Relaxed point defects in Mg2Ni3Pt (P63/mmc)

Each is one defect in a periodic cell, named by the atoms that it adds and removes. Nearby atoms may have rearranged, and its site needn't be the most stable one. Unless it was free, the lattice is the bulk crystal's, which may come from another functional.

One Ni vacancy (Mg32Ni47Pt16, net moment 0.3 μB), relaxed in r2SCAN:
95
Lattice="-9.5481 0 0 4.774 -8.2689 0 0 0 16.7462" pbc="T T T"
Ni -3.579 -6.213 0.016
Ni 3.579 -6.213 0.016
Ni -4.774 -4.158 0.02
Ni -5.965 -2.076 0.014
Ni -3.583 -2.076 0.014
Mg -4.774 -8.265 1.5
Mg 0 -8.262 1.519
Mg -7.164 -4.126 1.529
Mg -2.384 -4.126 1.529
Pt -4.774 -5.524 2.149
Pt 0 -5.503 2.105
Pt -7.173 -1.353 2.108
Pt -2.375 -1.353 2.108
Mg -2.389 -6.877 2.623
Mg 2.389 -6.877 2.623
Mg -4.774 -2.733 2.64
Mg 0 -2.738 2.635
Ni 0 -6.921 4.189
Ni -5.995 -4.793 4.19
Ni -3.553 -4.793 4.19
Ni -1.236 -4.804 4.188
Ni 1.236 -4.804 4.188
Ni -7.17 -2.785 4.191
Ni -2.378 -2.785 4.191
Ni -8.418 -0.636 4.188
Ni -5.937 -0.64 4.189
Ni -3.611 -0.64 4.189
Ni -1.13 -0.636 4.188
Mg -4.774 -2.732 5.734
Mg 0 -2.738 5.739
Mg -2.389 -6.875 5.75
Mg 2.389 -6.875 5.75
Pt -4.774 -5.521 6.229
Pt 0 -5.502 6.27
Pt -7.174 -1.352 6.268
Pt -2.374 -1.352 6.268
Mg 0 -8.261 6.85
Mg -7.164 -4.125 6.839
Mg -2.384 -4.125 6.839
Mg -4.774 -8.264 6.868
Ni -4.774 -4.153 8.348
Ni -3.577 -6.213 8.354
Ni -1.194 -6.199 8.371
Ni 1.194 -6.199 8.371
Ni 3.577 -6.213 8.354
Ni 0 -4.13 8.371
Ni -5.964 -2.076 8.355
Ni -3.584 -2.076 8.355
Ni -1.193 -2.066 8.373
Ni 1.193 -2.066 8.373
Ni -7.153 -0.003 8.382
Ni -2.395 -0.003 8.382
Mg -2.386 -4.138 9.888
Mg 2.386 -4.138 9.888
Mg -4.774 -0.005 9.895
Mg 0 -0.002 9.901
Pt -2.389 -6.889 10.478
Pt 2.389 -6.889 10.478
Pt -4.774 -2.773 10.466
Pt 0 -2.758 10.479
Mg -4.774 -5.517 11.008
Mg 0 -5.514 11.007
Mg -7.159 -1.383 11.008
Mg -2.389 -1.383 11.008
Ni -3.617 -7.605 12.562
Ni -1.156 -7.607 12.563
Ni 1.156 -7.607 12.563
Ni 3.617 -7.605 12.562
Ni -2.387 -5.472 12.563
Ni 2.387 -5.472 12.563
Ni -6.004 -3.472 12.562
Ni -3.544 -3.472 12.562
Ni -1.231 -3.469 12.562
Ni 1.231 -3.469 12.562
Ni -4.774 -1.349 12.563
Ni 0 -1.338 12.562
Mg -4.774 -5.517 14.113
Mg 0 -5.515 14.113
Mg -7.159 -1.384 14.112
Mg -2.389 -1.384 14.112
Pt -2.389 -6.89 14.644
Pt 2.389 -6.89 14.644
Pt 0 -2.759 14.643
Pt -4.774 -2.773 14.656
Mg -2.386 -4.138 15.226
Mg 2.386 -4.138 15.226
Mg -4.774 -0.005 15.218
Mg 0 -0.003 15.213
Ni -1.193 -6.199 16.744
Ni 1.193 -6.199 16.744
Ni 0 -4.134 16.744
Ni -8.353 -2.066 16.743
Ni -1.195 -2.066 16.743
Ni -7.153 -0.007 16.733
Ni -2.395 -0.007 16.733

One Pt vacancy (Mg32Ni48Pt15, net moment 0.1 μB), relaxed in r2SCAN:
95
Lattice="-9.5481 0 0 4.774 -8.2689 0 0 0 16.7462" pbc="T T T"
Ni -2.403 -8.26 0.03
Ni 2.403 -8.26 0.03
Ni -5.932 -6.181 0.021
Ni -3.616 -6.181 0.021
Ni -1.209 -6.193 0.03
Ni 1.209 -6.193 0.03
Ni -4.774 -4.175 0.021
Ni -5.967 -2.085 0.03
Ni -3.581 -2.085 0.03
Mg -2.387 -4.134 1.523
Mg 2.387 -4.134 1.523
Mg -4.774 0 1.542
Mg 0 0 1.523
Pt 0 -5.51 2.109
Pt -7.164 -1.38 2.109
Pt -2.384 -1.38 2.109
Mg -2.399 -6.884 2.634
Mg 2.399 -6.884 2.634
Mg -4.774 -2.77 2.634
Mg 0 -2.756 2.635
Ni -4.774 -6.901 4.109
Ni -5.976 -4.818 4.109
Ni -3.572 -4.818 4.109
Ni 0 -6.934 4.187
Ni -1.247 -4.811 4.176
Ni 1.247 -4.811 4.176
Ni -7.145 -2.809 4.176
Ni -2.403 -2.809 4.176
Ni -5.93 -0.667 4.187
Ni -3.618 -0.667 4.187
Ni -8.393 -0.649 4.176
Ni -1.155 -0.649 4.176
Mg -2.387 -6.891 5.716
Mg 2.387 -6.891 5.716
Mg -4.774 -2.756 5.716
Mg 0 -2.756 5.732
Pt -4.774 -5.513 6.22
Pt 0 -5.506 6.26
Pt -7.167 -1.382 6.26
Pt -2.381 -1.382 6.26
Mg -4.774 -8.266 6.831
Mg -7.158 -4.136 6.831
Mg -2.39 -4.136 6.831
Mg -4.774 0 6.841
Ni -2.388 -8.267 8.365
Ni 2.388 -8.267 8.365
Ni -3.581 -6.201 8.351
Ni -1.195 -6.202 8.365
Ni 1.195 -6.202 8.365
Ni 3.581 -6.201 8.351
Ni -4.774 -4.135 8.351
Ni 0 -4.133 8.367
Ni -5.967 -2.069 8.365
Ni -3.581 -2.069 8.365
Ni -1.192 -2.068 8.367
Ni 1.192 -2.068 8.367
Mg -2.386 -4.134 9.885
Mg 2.386 -4.134 9.885
Mg -4.774 0 9.894
Mg 0 -0.001 9.885
Pt -2.389 -6.89 10.479
Pt 2.389 -6.89 10.479
Pt -4.774 -2.758 10.479
Pt 0 -2.756 10.477
Mg -4.774 -5.513 11.002
Mg 0 -5.513 11.012
Mg -7.161 -1.378 11.012
Mg -2.387 -1.378 11.012
Ni -3.617 -7.6 12.571
Ni -1.163 -7.597 12.591
Ni 1.163 -7.597 12.591
Ni 3.617 -7.6 12.571
Ni -2.388 -5.471 12.571
Ni 2.388 -5.471 12.571
Ni -6.003 -3.467 12.571
Ni -3.545 -3.467 12.571
Ni -1.231 -3.467 12.562
Ni 1.231 -3.467 12.562
Ni -4.774 -1.343 12.591
Ni 0 -1.334 12.562
Mg -4.774 -5.513 14.089
Mg 0 -5.512 14.124
Mg -7.161 -1.378 14.124
Mg -2.387 -1.378 14.124
Pt 0 -2.756 14.642
Pt -2.395 -6.886 14.672
Pt 2.395 -6.886 14.672
Pt -4.774 -2.765 14.672
Mg -2.382 -4.131 15.227
Mg 2.382 -4.131 15.227
Mg -4.774 0 15.245
Mg 0 -0.006 15.227
Ni 0 -4.136 16.742
Ni -8.353 -2.066 16.742
Ni -1.195 -2.066 16.742
